Relaxed point defects in In3VO7 (Cmcm)

Each is one defect in a periodic cell, named by the atoms that it adds and removes. Nearby atoms may have rearranged, and its site needn't be the most stable one. Unless it was free, the lattice is the bulk crystal's, which may come from another functional.

One O vacancy (In24O55V8, charge +2), loosely relaxed in r2SCAN:
87
Lattice="0 7.3839 -6.9526 0 -7.3839 -6.9526 -10.2629 0 0" pbc="T T T"
O -1.327 -1.159 -12.375
O -8.941 -1.149 -12.402
In -5.131 -0.437 -12.173
O -1.245 1.445 -12.24
O -9.015 1.453 -12.235
V -0.001 -0.035 -12.079
In -7.715 -1.829 -10.462
In -2.548 -1.837 -10.463
O -6.535 0.008 -10.451
O -8.887 -3.686 -10.431
O -5.131 -3.691 -10.428
O -10.252 -0.136 -10.447
O -3.73 0.002 -10.449
In -7.663 1.871 -10.441
In -2.6 1.867 -10.439
O -5.13 3.691 -10.427
O -6.453 -5.121 -8.706
O -3.805 -5.129 -8.708
V -5.132 -3.498 -8.704
In 0.001 -3.246 -8.679
O -6.48 -2.364 -8.699
O -3.776 -2.369 -8.7
O -8.963 -1.423 -8.699
O -1.298 -1.421 -8.703
V -10.262 0.15 -8.659
In -5.133 0.383 -8.703
O -8.92 1.283 -8.741
O -1.338 1.283 -8.745
O -6.421 2.233 -8.682
O -3.843 2.229 -8.681
V -5.133 3.8 -8.682
In -0.001 4.052 -8.668
O -6.511 4.95 -8.71
O -3.748 4.943 -8.703
O -6.492 -7.383 -6.951
O -8.868 -3.658 -6.955
O -5.126 -3.741 -6.966
O -1.395 -3.658 -6.954
In -7.676 -1.839 -6.954
In -2.585 -1.839 -6.956
O -6.519 0.001 -6.95
O -3.742 -0.002 -6.952
O 0 -0.002 -6.952
O -8.869 3.658 -6.951
In -7.629 5.507 -6.971
In -2.627 5.512 -6.967
O -3.772 7.383 -6.951
In -7.633 -5.51 -6.934
In -2.632 -5.51 -6.931
In -7.676 1.839 -6.949
In -2.586 1.838 -6.95
O -5.136 3.74 -6.936
O -1.394 3.658 -6.948
O -6.513 -4.944 -5.199
O -3.75 -4.949 -5.193
In 0 -4.053 -5.237
V -5.13 -3.799 -5.219
O -6.418 -2.229 -5.222
O -3.84 -2.233 -5.221
O -8.923 -1.285 -5.159
O -1.342 -1.283 -5.163
In -5.128 -0.384 -5.2
V 0 -0.151 -5.244
O -8.964 1.42 -5.203
O -1.298 1.422 -5.206
O -6.486 2.368 -5.202
O -3.781 2.363 -5.204
In 0 3.245 -5.224
V -5.129 3.496 -5.198
O -6.456 5.128 -5.195
O -3.809 5.12 -5.198
O -8.88 -3.69 -3.473
O -1.384 -3.694 -3.479
In -7.662 -1.868 -3.465
In -2.599 -1.87 -3.463
O -6.532 -0.002 -3.455
O -3.728 -0.008 -3.451
O -0.008 0.136 -3.458
O -1.375 3.687 -3.473
In -7.716 1.837 -3.441
In -2.545 1.828 -3.442
V -10.262 0.036 -1.827
O -1.247 -1.453 -1.668
O -9.018 -1.445 -1.662
In -5.132 0.435 -1.728
O -1.322 1.149 -1.502
O -8.934 1.158 -1.526

One V vacancy (In24O56V7, charge -5), loosely relaxed in r2SCAN:
87
Lattice="0 7.3839 -6.9526 0 -7.3839 -6.9526 -10.2629 0 0" pbc="T T T"
O -8.834 -1.121 -12.168
O -1.429 -1.12 -12.17
In -5.131 -0.372 -12.168
V 0.001 0.071 -12.168
O -8.984 1.624 -12.167
O -1.277 1.627 -12.169
In -7.751 -1.787 -10.451
In -2.51 -1.787 -10.451
O -5.128 -3.589 -10.436
O -6.502 0.034 -10.4
O -3.76 0.032 -10.404
O -0.001 0.073 -10.432
In -7.782 1.83 -10.388
In -2.482 1.829 -10.39
O -5.126 3.601 -10.412
O -8.875 3.631 -10.205
O -1.391 3.629 -10.202
In 0.001 -3.303 -8.781
O -6.43 -5.123 -8.749
O -3.833 -5.123 -8.748
V -5.13 -3.491 -8.692
O -6.496 -2.363 -8.665
O -3.765 -2.364 -8.664
O -8.966 -1.452 -8.711
O -1.296 -1.454 -8.711
V -5.134 3.894 -8.703
O -6.497 5.021 -8.723
O -3.767 5.022 -8.718
In -5.131 0.461 -8.649
O -8.874 1.244 -8.605
O -1.389 1.242 -8.607
O -6.431 2.263 -8.636
O -3.833 2.259 -8.634
In 0 4.082 -8.603
V -0.001 0.074 -8.452
O -8.872 -3.755 -7.181
O -1.389 -3.754 -7.18
O -3.76 -7.35 -6.98
O -10.259 -7.31 -6.953
In -7.782 -5.556 -6.995
In -2.481 -5.555 -6.994
O -5.133 -3.782 -6.976
O -5.132 3.794 -6.953
In -7.789 -1.858 -6.913
In -2.47 -1.857 -6.91
O -6.512 -0.028 -6.925
O -3.75 -0.032 -6.927
In -7.71 1.839 -6.925
In -2.553 1.837 -6.926
O -8.874 3.731 -6.919
O -1.389 3.731 -6.919
In -7.752 5.596 -6.933
In -2.512 5.597 -6.935
O -0.002 -0.128 -6.848
O -6.505 -5.023 -5.214
O -3.756 -5.019 -5.217
V -5.133 -3.872 -5.221
In 0 -3.657 -5.215
O -6.376 -2.305 -5.214
O -3.885 -2.303 -5.216
O -8.95 -1.902 -5.22
O -1.311 -1.902 -5.213
In -5.13 -0.498 -5.216
O -8.849 1.519 -5.215
O -1.416 1.519 -5.214
O -6.446 2.435 -5.215
O -3.828 2.422 -5.218
In -0.001 3.105 -5.216
V -5.131 3.587 -5.221
O -6.435 5.199 -5.215
O -3.827 5.195 -5.216
O -10.249 -0.131 -3.583
In -7.797 -1.851 -3.521
In -2.474 -1.86 -3.52
O -6.514 -0.028 -3.507
O -3.752 -0.03 -3.504
In -7.71 1.84 -3.506
In -2.556 1.839 -3.507
O -8.875 3.732 -3.513
O -1.39 3.731 -3.512
V -0.001 0.075 -1.979
In -5.132 0.459 -1.782
O -8.875 1.245 -1.825
O -1.39 1.242 -1.828
O -8.966 -1.454 -1.718
O -1.297 -1.451 -1.722
O -6.503 0.033 -0.03

One V vacancy (In24O56V7, charge -4, atomic moments summing to 0.9 μB), loosely relaxed in r2SCAN:
87
Lattice="0 7.3839 -6.9526 0 -7.3839 -6.9526 -10.2629 0 0" pbc="T T T"
O -8.839 -1.133 -12.167
O -1.421 -1.136 -12.169
In -5.13 -0.386 -12.166
V 0 0.033 -12.168
O -8.976 1.62 -12.167
O -1.289 1.617 -12.169
O -8.877 -3.657 -10.459
In -7.747 -1.797 -10.452
In -2.514 -1.799 -10.451
O -5.128 -3.597 -10.435
O -6.506 0.031 -10.408
O -3.756 0.026 -10.41
O 0.001 0.085 -10.432
In -7.779 1.82 -10.378
In -2.486 1.817 -10.379
O -8.868 3.639 -10.232
O -1.397 3.636 -10.231
In -10.261 -3.303 -8.776
O -6.424 -5.117 -8.727
O -3.839 -5.119 -8.727
V -5.131 -3.488 -8.702
O -6.499 -2.362 -8.679
O -3.761 -2.365 -8.678
O -8.968 -1.45 -8.717
O -1.293 -1.451 -8.716
In -5.132 0.456 -8.663
O -6.424 2.27 -8.657
O -3.839 2.264 -8.656
V -5.134 3.897 -8.705
O -6.499 5.022 -8.707
O -3.762 5.021 -8.703
O -8.876 1.255 -8.602
O -1.387 1.252 -8.603
In 0.001 4.081 -8.608
V 0 0.088 -8.458
O -8.865 -3.747 -7.152
O -1.395 -3.749 -7.152
O -6.505 -7.353 -6.973
O -3.756 -7.355 -6.973
O -10.26 -7.299 -6.952
In -7.777 -5.565 -7.003
In -2.486 -5.567 -7.005
O -5.133 -3.698 -6.955
O -5.13 3.783 -6.958
In -7.801 -1.836 -6.936
In -2.46 -1.838 -6.934
O -10.261 -0.137 -6.855
O -6.515 -0.024 -6.935
O -3.747 -0.029 -6.935
In -7.704 1.849 -6.925
In -2.56 1.846 -6.926
O -8.876 3.727 -6.924
O -1.388 3.726 -6.926
In -7.748 5.588 -6.931
In -2.514 5.587 -6.934
O -6.491 -5.025 -5.212
O -3.774 -5.03 -5.215
V -5.13 -3.91 -5.226
In -0.003 -3.813 -5.217
O -6.451 -2.26 -5.215
O -3.814 -2.263 -5.217
O -9.058 -1.915 -5.218
O -1.209 -1.91 -5.214
In -5.132 -0.486 -5.215
O -8.842 1.508 -5.215
O -1.423 1.508 -5.214
O -6.444 2.434 -5.214
O -3.832 2.417 -5.216
In -0.001 3.086 -5.216
V -5.13 3.585 -5.228
O -6.434 5.191 -5.215
O -3.825 5.185 -5.216
O -10.245 -0.138 -3.576
O -5.126 -3.694 -3.484
In -7.806 -1.834 -3.497
In -2.464 -1.842 -3.496
O -6.518 -0.025 -3.497
O -3.749 -0.03 -3.496
In -7.705 1.848 -3.503
In -2.563 1.846 -3.506
O -1.388 3.724 -3.505
V 0 0.089 -1.972
In -5.132 0.454 -1.768
O -8.877 1.257 -1.826
O -1.388 1.251 -1.831
O -8.968 -1.451 -1.712
O -1.293 -1.45 -1.718

One In vacancy (In23O56V8, charge -3), loosely relaxed in r2SCAN:
87
Lattice="0 7.3839 -6.9526 0 -7.3839 -6.9526 -10.2629 0 0" pbc="T T T"
O -8.842 -1.26 -12.212
In -5.071 -0.385 -12.22
V -10.139 -0.055 -12.157
O -1.341 1.463 -12.159
O -1.321 -1.33 -12.122
O -9.105 1.406 -11.977
O -6.52 -0.001 -10.453
In -2.61 1.844 -10.466
O -8.874 -3.67 -10.417
O -5.024 -3.645 -10.431
In -7.693 -1.838 -10.433
In -2.549 -1.841 -10.433
O -0.094 -0.118 -10.405
O -3.769 -0.012 -10.423
In -7.731 1.847 -10.394
O -5.023 3.675 -10.435
O -1.407 3.67 -10.427
O -6.301 -5.072 -8.863
O -3.81 -2.387 -8.766
O -6.512 4.894 -8.787
O -3.796 -5.16 -8.704
In -0.048 -3.292 -8.655
O -6.527 -2.415 -8.669
O -8.955 -1.397 -8.729
V -0.03 0.11 -8.682
In -5.157 0.374 -8.701
O -1.436 1.217 -8.708
O -8.975 1.352 -8.708
O -6.432 2.194 -8.703
O -3.844 2.245 -8.688
In -10.232 4.15 -8.71
V -5.24 -3.634 -8.597
O -1.311 -1.484 -8.617
V -5.084 3.826 -8.635
O -3.755 4.99 -8.643
In -2.566 -5.554 -6.958
In -2.686 -1.911 -6.979
O -6.552 -0.031 -6.956
In -2.556 1.834 -6.967
In -7.692 1.852 -6.951
O -8.828 3.737 -6.964
O -5.202 3.692 -6.959
O -1.326 3.663 -6.981
In -7.598 5.563 -6.983
O -6.266 7.195 -7.021
O -1.528 -3.714 -6.931
O -4.973 -3.635 -6.923
O -9.128 -3.494 -6.897
In -7.777 -1.869 -6.936
O -10.215 0.034 -6.944
O -3.791 0.01 -6.95
In -2.435 5.585 -6.938
O -0.13 7.351 -6.949
O -1.348 -1.329 -5.277
O -3.697 2.462 -5.253
O -3.821 5.156 -5.289
O -3.919 -5.176 -5.243
O -6.595 -4.953 -5.158
In -0.043 -4.101 -5.244
V -5.26 -3.941 -5.157
O -6.448 -2.291 -5.24
O -3.829 -2.224 -5.172
O -8.858 -1.174 -5.166
In -5.146 -0.458 -5.214
V -0.053 -0.137 -5.177
O -1.292 1.437 -5.228
O -8.965 1.513 -5.208
O -6.426 2.374 -5.215
In -10.24 3.324 -5.219
O -6.418 5.105 -5.174
V -5.077 3.597 -5.133
O -8.9 -3.651 -3.484
In -7.695 -1.833 -3.489
In -2.564 -1.849 -3.478
O -6.492 -0.013 -3.488
O -3.725 0.018 -3.491
O -0.087 -0.014 -3.464
In -7.657 1.873 -3.514
In -2.538 1.851 -3.462
O -1.362 3.69 -3.494
O -1.281 -1.465 -1.788
O -8.824 1.276 -1.809
O -1.239 1.433 -1.751
O -8.931 -1.391 -1.73
V -10.138 0.241 -1.702
In -5.097 0.419 -1.726
O -3.602 -0.009 -0.051

One In vacancy (In23O56V8, charge -2, atomic moments summing to 0.9 μB), loosely relaxed in r2SCAN:
87
Lattice="0 7.3839 -6.9526 0 -7.3839 -6.9526 -10.2629 0 0" pbc="T T T"
O -1.314 -1.421 -12.161
O -8.802 -1.164 -12.226
In -5.046 -0.338 -12.219
V -0.009 -0.205 -12.11
O -1.28 1.434 -12.122
O -9.204 1.503 -11.962
O -8.871 -3.625 -10.453
O -5.005 -3.632 -10.431
In -2.591 -1.89 -10.409
In -7.673 -1.799 -10.437
O -0.052 -0.12 -10.416
O -6.519 0.049 -10.446
O -3.751 -0.038 -10.407
In -7.745 1.88 -10.358
In -2.631 1.855 -10.446
O -5.021 3.606 -10.441
O -1.412 3.663 -10.434
O -6.313 -5.062 -8.885
O -6.506 4.909 -8.806
O -3.81 -5.18 -8.709
In -0.013 -3.278 -8.687
O -6.496 -2.385 -8.675
O -3.789 -2.438 -8.728
O -1.295 -1.491 -8.658
O -8.934 -1.359 -8.736
In -5.16 0.369 -8.688
O -1.427 1.209 -8.734
O -8.985 1.381 -8.683
O -6.443 2.217 -8.679
O -3.856 2.218 -8.669
In -10.215 4.162 -8.696
O -3.758 4.96 -8.69
V -5.242 -3.645 -8.596
V -0.014 0.129 -8.613
V -5.114 3.815 -8.638
In -2.567 -5.566 -6.974
In -7.747 -1.851 -6.951
In -2.658 -1.922 -6.975
O -3.768 -0.02 -6.95
In -2.559 1.807 -6.966
O -1.331 3.634 -6.981
O -5.188 3.724 -6.961
In -2.499 5.52 -6.985
In -7.583 5.593 -6.984
O -6.237 7.212 -7.027
O -0.069 -7.34 -6.93
O -5.002 -3.692 -6.917
O -1.517 -3.745 -6.943
O -9.128 -3.445 -6.905
O -6.531 -0.011 -6.939
O 0.001 0.015 -6.94
In -7.685 1.872 -6.931
O -8.828 3.77 -6.949
In -0.073 -3.967 -5.253
O -1.298 -1.399 -5.27
O -3.714 2.452 -5.262
O -3.807 5.161 -5.287
O -3.922 -5.238 -5.248
O -6.641 -4.972 -5.159
V -5.293 -3.965 -5.159
O -6.438 -2.313 -5.231
O -3.816 -2.261 -5.181
O -8.83 -1.148 -5.199
In -5.12 -0.481 -5.216
O -1.3 1.391 -5.225
O -8.983 1.503 -5.216
O -6.452 2.431 -5.215
In -10.255 3.296 -5.224
O -6.398 5.144 -5.171
V -0.044 -0.15 -5.116
V -5.078 3.614 -5.13
O -8.902 -3.61 -3.475
In -2.558 -1.859 -3.48
In -7.698 -1.798 -3.493
O -6.494 0.006 -3.51
O -3.728 -0.005 -3.503
In -2.56 1.836 -3.476
In -7.665 1.893 -3.525
O -1.369 3.67 -3.504
O -0.072 -0.066 -3.448
O -1.267 -1.483 -1.758
O -8.878 1.365 -1.845
O -1.283 1.367 -1.784
O -8.912 -1.343 -1.724
V -10.13 0.261 -1.661
In -5.103 0.415 -1.745
O -3.569 -0.026 -0.053

One interstitial O atom (In24O57V8, charge -2), loosely relaxed in r2SCAN:
89
Lattice="0 7.3839 -6.9526 0 -7.3839 -6.9526 -10.2629 0 0" pbc="T T T"
V -10.259 -0.101 -12.292
In -5.13 -0.448 -12.152
O -8.976 1.455 -12.194
O -1.282 1.462 -12.195
O -8.895 -1.263 -12.138
O -1.369 -1.259 -12.141
O -8.873 -3.663 -10.384
O -1.386 -3.658 -10.382
O -5.132 -3.622 -10.431
In -7.698 -1.846 -10.4
In -2.56 -1.842 -10.401
O -6.508 -0.012 -10.41
O -3.752 -0.011 -10.411
O -0.005 0.052 -10.449
In -7.698 1.852 -10.443
In -2.559 1.852 -10.444
O -5.129 3.65 -10.425
V -10.26 0.159 -8.776
O -6.431 -5.144 -8.745
O -3.83 -5.146 -8.747
V -5.132 -3.512 -8.694
In 0.001 -3.239 -8.658
O -8.972 -1.391 -8.658
O -1.291 -1.385 -8.658
In -5.129 0.41 -8.657
O -8.871 1.319 -8.746
O -1.376 1.34 -8.75
O -6.423 2.241 -8.66
O -3.837 2.239 -8.659
V -5.13 3.796 -8.689
In -0.001 4.071 -8.715
O -6.498 4.957 -8.689
O -3.757 4.951 -8.682
O -6.495 -2.392 -8.621
O -3.765 -2.394 -8.623
O -8.792 -3.817 -7.089
O -1.471 -3.81 -7.087
In -7.668 -5.59 -6.991
In -2.589 -5.59 -6.992
O -5.13 -3.852 -6.972
O -6.512 -0.02 -6.96
O -3.746 -0.02 -6.959
O -0.012 0.36 -6.962
O -8.88 3.694 -6.972
O -1.378 3.697 -6.969
O -6.5 7.353 -6.961
O -3.76 7.353 -6.961
In -7.816 -1.864 -6.869
In -2.448 -1.862 -6.871
In -7.746 1.799 -6.941
In -2.506 1.796 -6.943
O -5.137 3.75 -6.935
In -7.704 5.515 -6.94
In -2.553 5.518 -6.938
O -10.254 -2.012 -6.128
V -10.26 -0.338 -5.395
In 0.001 -4.039 -5.306
O -6.496 -5.043 -5.2
O -3.767 -5.048 -5.202
V -5.128 -3.881 -5.236
O -6.407 -2.33 -5.238
O -3.855 -2.332 -5.234
In -5.131 -0.466 -5.233
O -8.974 1.551 -5.187
O -1.288 1.553 -5.18
O -6.472 2.373 -5.216
O -3.788 2.375 -5.221
In -10.261 3.294 -5.189
V -5.128 3.509 -5.214
O -6.444 5.134 -5.201
O -3.817 5.13 -5.2
O -8.517 -0.869 -5.085
O -1.74 -0.877 -5.088
O 0 -0.031 -3.571
O -8.871 -3.675 -3.513
O -1.39 -3.669 -3.516
In -7.656 -1.858 -3.458
In -2.605 -1.856 -3.457
O -6.463 -0.023 -3.453
O -3.796 -0.024 -3.454
In -7.718 1.798 -3.493
In -2.542 1.8 -3.491
V 0.001 0.063 -1.91
In -5.13 0.431 -1.769
O -8.879 1.186 -1.762
O -1.376 1.194 -1.761
O -8.975 -1.481 -1.739
O -1.287 -1.478 -1.74
O -0.001 -0.048 -0.047

One interstitial O atom (In24O57V8, charge -1, atomic moments summing to 0.9 μB), loosely relaxed in r2SCAN:
89
Lattice="0 7.3839 -6.9526 0 -7.3839 -6.9526 -10.2629 0 0" pbc="T T T"
V -10.259 -0.16 -12.268
O -8.907 -1.318 -12.158
O -1.368 -1.299 -12.159
In -5.133 -0.44 -12.159
O -8.962 1.416 -12.175
O -1.293 1.429 -12.177
O -0.002 0.013 -10.456
O -5.128 3.633 -10.459
O -8.873 -3.683 -10.4
O -1.386 -3.674 -10.404
In -7.696 -1.856 -10.416
In -2.565 -1.849 -10.418
O -6.512 -0.016 -10.42
O -3.751 -0.01 -10.422
In -7.681 1.846 -10.429
In -2.576 1.85 -10.43
O -8.857 3.675 -10.414
O -1.404 3.684 -10.412
V -5.131 -3.551 -8.807
V -10.261 0.134 -8.781
V -5.13 3.826 -8.807
O -6.426 -5.145 -8.722
O -3.832 -5.141 -8.725
In -0.001 -3.275 -8.669
O -6.494 -2.415 -8.665
O -3.77 -2.41 -8.67
O -8.977 -1.434 -8.662
O -1.289 -1.427 -8.665
In -5.127 0.43 -8.677
O -8.874 1.27 -8.716
O -1.375 1.288 -8.721
O -6.426 2.252 -8.668
O -3.832 2.256 -8.665
In -0.001 4.102 -8.703
O -6.493 4.976 -8.713
O -3.769 4.979 -8.708
In -7.682 -5.557 -6.97
In -2.577 -5.552 -6.969
O -5.128 -3.802 -7.003
O -8.84 -3.743 -7.004
O -1.423 -3.733 -7.005
O -6.487 -0.013 -6.979
O -3.769 -0.007 -6.977
O -0.009 0.168 -6.97
O -8.877 3.685 -6.969
O -5.138 3.721 -6.98
O -1.381 3.693 -6.965
In -7.688 5.511 -6.964
In -2.573 5.519 -6.962
O -6.509 7.363 -6.959
O -3.754 7.369 -6.958
In -7.704 -1.865 -6.941
In -2.559 -1.859 -6.942
In -7.724 1.801 -6.946
In -2.527 1.804 -6.948
O -10.255 -2.012 -5.406
V -5.131 -3.867 -5.337
V -10.259 -0.176 -5.318
V -5.128 3.519 -5.329
O -6.494 -5.028 -5.211
O -3.763 -5.021 -5.209
In -10.261 -4.146 -5.224
O -6.402 -2.322 -5.222
O -3.862 -2.316 -5.222
O -8.49 -0.85 -5.226
O -1.764 -0.859 -5.225
In -5.131 -0.446 -5.221
O -8.999 1.52 -5.193
O -1.26 1.522 -5.191
O -6.484 2.375 -5.22
O -3.769 2.386 -5.222
In -10.259 3.322 -5.203
O -6.436 5.123 -5.212
O -3.829 5.123 -5.213
In -7.703 -1.852 -3.495
In -2.559 -1.848 -3.494
O -6.485 -0.016 -3.461
O -3.772 -0.011 -3.462
O -0.004 -0.01 -3.518
In -7.7 1.82 -3.49
In -2.554 1.823 -3.49
O -5.135 3.73 -3.518
V 0 0.12 -1.847
In -5.128 0.411 -1.756
O -8.969 -1.454 -1.745
O -1.296 -1.446 -1.742
O -8.886 1.246 -1.744
O -1.363 1.263 -1.741
O -10.261 -0.033 -0.031

One interstitial V atom (In24O56V9, charge +5), loosely relaxed in r2SCAN:
89
Lattice="0 7.3839 -6.9526 0 -7.3839 -6.9526 -10.2629 0 0" pbc="T T T"
O -6.456 0.018 -13.846
V -10.2 -0.106 -12.27
O -8.872 -1.182 -12.225
In -5.042 -0.424 -12.166
O -8.984 1.498 -12.165
O -1.317 -1.247 -12.128
O -1.394 1.753 -12.136
In -7.554 -1.863 -10.482
O -6.475 0.017 -10.491
O -0.161 0.242 -10.47
In -2.529 -1.956 -10.447
O -3.731 -0.117 -10.393
In -7.737 1.797 -10.371
In -2.432 1.521 -10.254
O -8.989 3.656 -10.214
In -10.123 -3.295 -8.901
O -8.935 -1.381 -8.94
V -10.168 0.074 -8.798
V -5.108 3.821 -8.841
O -6.488 4.935 -8.773
V -5.136 -3.551 -8.744
O -3.772 -2.395 -8.688
O -1.196 -1.592 -8.724
In -5.178 0.411 -8.712
O -6.416 2.24 -8.727
O -3.79 2.213 -8.718
O -3.764 4.969 -8.657
O -3.775 -5.17 -8.646
O -6.424 -5.142 -8.65
O -6.506 -2.431 -8.629
O -8.973 1.349 -8.617
In -10.118 4.081 -8.463
O -1.423 0.984 -8.424
O -8.986 -3.718 -7.155
In -2.371 -5.892 -7.14
In -2.561 -1.523 -7.13
O -0.255 -7.127 -6.959
In -7.727 -5.581 -6.999
In -7.875 -1.758 -7.019
O -6.629 -0.024 -7.026
O -5.158 3.613 -6.991
O -3.706 7.265 -6.971
O -5.089 -3.736 -6.909
O -9.959 -0.311 -6.942
O -3.898 0.072 -6.87
In -7.651 1.853 -6.939
In -2.613 1.889 -6.945
O -1.291 3.616 -6.897
In -2.509 5.44 -6.909
In -7.526 5.514 -6.93
O -8.747 3.696 -6.831
O -1.713 -3.623 -6.717
V -5.505 -3.582 -5.298
V -0.069 -0.088 -5.312
V -5.083 3.55 -5.317
O -3.819 -5.046 -5.235
O -6.734 -4.776 -5.198
In -9.949 -3.901 -5.207
V -2.647 -3.796 -5.224
O -3.699 -2.396 -5.231
O -6.39 -2.075 -5.219
O -9.042 -1.796 -5.204
O -1.489 -1.18 -5.204
In -5.35 -0.011 -5.209
O -8.936 1.343 -5.203
O -1.232 1.341 -5.238
O -6.303 2.135 -5.201
O -3.653 2.488 -5.212
In -10.18 3.213 -5.207
O -6.355 5.063 -5.216
O -3.798 5.08 -5.209
O -1.743 -3.597 -3.715
O -5.022 -3.736 -3.568
O -3.9 0.061 -3.55
O -8.756 3.703 -3.591
O -9.967 -0.281 -3.521
In -7.648 1.859 -3.48
In -2.623 1.892 -3.486
O -5.148 3.64 -3.471
O -1.292 3.61 -3.51
In -7.852 -1.778 -3.425
O -6.629 -0.026 -3.392
In -2.548 -1.516 -3.288
O -1.425 0.96 -2.038
V -10.131 0.038 -1.855
O -8.972 1.349 -1.774
O -1.192 -1.61 -1.689
In -5.157 0.438 -1.7
O -8.925 -1.388 -1.495

O in place of one V atom (In24O57V7, charge +1, atomic moments summing to 1.7 μB), loosely relaxed in r2SCAN:
88
Lattice="0 7.3839 -6.9526 0 -7.3839 -6.9526 -10.2629 0 0" pbc="T T T"
V -10.259 -0.072 -12.35
O -1.42 -1.154 -12.156
O -1.225 1.539 -12.178
O -8.987 -1.351 -12.124
In -5.14 -0.388 -12.142
O -8.924 1.378 -12.13
O -1.375 -3.588 -10.462
In -2.593 -1.779 -10.468
O -8.865 -3.732 -10.366
In -7.756 -1.865 -10.395
O -6.522 -0.073 -10.408
O -3.737 0.1 -10.447
O -0.057 0.078 -10.419
In -7.725 1.756 -10.361
In -2.522 1.907 -10.439
O -8.908 3.533 -10.252
V -5.16 -3.571 -8.777
O -3.862 -2.291 -8.795
V -0.072 0.076 -8.785
O -3.801 2.355 -8.751
V -5.156 3.883 -8.803
In -0.029 -3.322 -8.674
O -6.588 -2.512 -8.696
O -1.356 -1.364 -8.656
In -5.104 0.417 -8.707
O -6.383 2.209 -8.72
In -0.05 4.063 -8.654
O -6.586 4.879 -8.683
O -6.332 -5.199 -8.595
O -3.768 -5.055 -8.644
O -9.069 -1.498 -8.622
O -8.872 1.097 -8.571
O -3.876 5.153 -8.609
O -1.305 1.357 -8.545
In -2.462 -5.505 -6.999
O -8.836 -3.839 -7.009
O -1.39 -3.626 -6.984
In -2.72 -1.846 -7.049
O -3.818 0.087 -6.974
In -7.656 1.799 -6.97
In -2.663 1.974 -6.988
O -5.151 3.618 -6.99
In -2.565 5.631 -6.95
O -3.698 -7.286 -6.944
In -7.665 -5.643 -6.915
O -5.084 -3.528 -6.949
In -7.729 -1.909 -6.946
O -6.562 -0.072 -6.937
O -8.863 3.604 -6.88
O -1.392 3.815 -6.938
In -7.726 5.481 -6.899
O -6.471 7.285 -6.907
O -10.132 -0.085 -6.645
O -0.512 -0.027 -5.519
O -1.511 -0.968 -5.391
V -5.134 -3.874 -5.3
O -9.184 -2.068 -5.289
O -1.353 1.636 -5.271
V -5.201 3.583 -5.316
O -6.427 -5.062 -5.179
O -3.722 -4.917 -5.242
In -10.208 -4.03 -5.185
O -6.498 -2.271 -5.174
O -3.795 -2.157 -5.215
In -5.204 -0.419 -5.193
O -6.458 2.294 -5.187
O -3.726 2.534 -5.198
In -10.226 3.407 -5.183
O -6.482 5.046 -5.175
O -3.905 5.199 -5.225
O -8.861 1.57 -5.128
O -9.665 -0.288 -3.576
O -1.419 -3.601 -3.498
O -5.043 -3.549 -3.524
In -7.847 -1.878 -3.474
O -3.784 0.08 -3.484
In -2.617 1.946 -3.467
O -5.154 3.627 -3.484
In -2.654 -1.799 -3.442
O -6.549 -0.083 -3.413
In -7.627 1.816 -3.368
V -10.183 0.055 -2.043
O -1.229 1.302 -1.97
O -1.31 -1.373 -1.828
In -5.077 0.363 -1.71
O -8.815 1.185 -1.684
O -9.01 -1.563 -1.6
O -0.03 0.006 -0.082

O in place of one In atom (In23O57V8, charge +1, atomic moments summing to 1.7 μB), loosely relaxed in r2SCAN:
88
Lattice="0 7.3839 -6.9526 0 -7.3839 -6.9526 -10.2629 0 0" pbc="T T T"
O -0.002 -0.008 -13.847
In -5.14 -0.389 -12.16
V -10.067 -0.258 -12.207
O -9.104 -1.672 -12.09
O -1.497 -1.012 -12.112
O -8.771 1.05 -12.095
O -0.342 0.375 -10.539
O -1.304 -3.674 -10.442
O -5.288 -3.508 -10.436
In -7.564 -1.944 -10.406
In -2.558 -1.829 -10.419
O -6.449 -0.075 -10.406
In -7.654 1.742 -10.416
O -4.932 3.556 -10.443
O -3.724 0.023 -10.301
In -2.621 1.89 -10.259
O -8.773 3.624 -10.185
O -1.506 3.659 -10.103
O -3.883 -5.184 -8.901
O -8.978 -1.366 -8.886
V -0.042 0.159 -8.866
V -5.162 -3.575 -8.768
In -10.148 -3.248 -8.818
V -5.071 3.824 -8.776
O -6.483 4.937 -8.783
O -6.414 -5.132 -8.676
O -3.702 -2.498 -8.651
O -1.258 -1.458 -8.676
O -8.908 1.239 -8.71
O -6.429 2.211 -8.695
In -5.146 0.399 -8.626
In -0.082 4.114 -8.577
O -3.786 5.003 -8.611
O -6.43 -2.38 -8.497
O -1.392 1.253 -8.481
O -3.867 2.267 -8.517
O -8.8 -3.685 -7.226
In -2.871 -5.511 -7.071
O -4.871 -3.981 -6.957
O -1.468 -3.697 -7.039
In -2.6 -1.707 -6.964
O -10.155 -0.099 -6.997
O -8.855 3.635 -6.984
O -5.239 3.707 -6.955
In -7.677 5.49 -7.01
In -7.757 -5.532 -6.946
In -7.797 -1.843 -6.933
O -6.566 -0.038 -6.907
O -3.805 0.048 -6.884
In -7.697 1.814 -6.947
In -2.549 5.605 -6.874
In -2.579 1.914 -6.846
O -1.378 3.765 -6.813
O -0.751 -4.088 -5.853
O -1.087 -5.312 -5.569
V -5.148 -3.813 -5.297
V -10.258 -0.15 -5.337
V -5.15 3.559 -5.293
O -6.477 5.167 -5.265
O -6.522 -4.95 -5.199
O -6.38 -2.336 -5.216
O -3.826 -2.29 -5.24
O -1.389 -1.263 -5.233
In -5.134 -0.447 -5.194
O -8.967 1.423 -5.199
O -1.263 1.43 -5.217
O -6.465 2.365 -5.167
In -10.179 3.306 -5.197
O -3.875 5.169 -5.181
O -3.661 -5.103 -5.142
O -8.875 -1.296 -5.143
O -3.758 2.487 -5.128
In -2.543 -1.885 -3.474
In -7.729 -1.821 -3.458
O -3.735 -0.062 -3.496
O -6.512 -0.033 -3.488
O -0.067 0.011 -3.473
In -7.694 1.793 -3.456
In -2.489 1.796 -3.491
O -8.759 3.636 -3.479
V -0.07 0.136 -1.806
In -5.179 0.362 -1.778
O -9.007 -1.487 -1.715
O -1.333 -1.383 -1.674
O -8.887 1.191 -1.72
O -1.382 1.339 -1.648
O -6.563 -0.015 -0.027
O -3.84 -0.009 -0.031
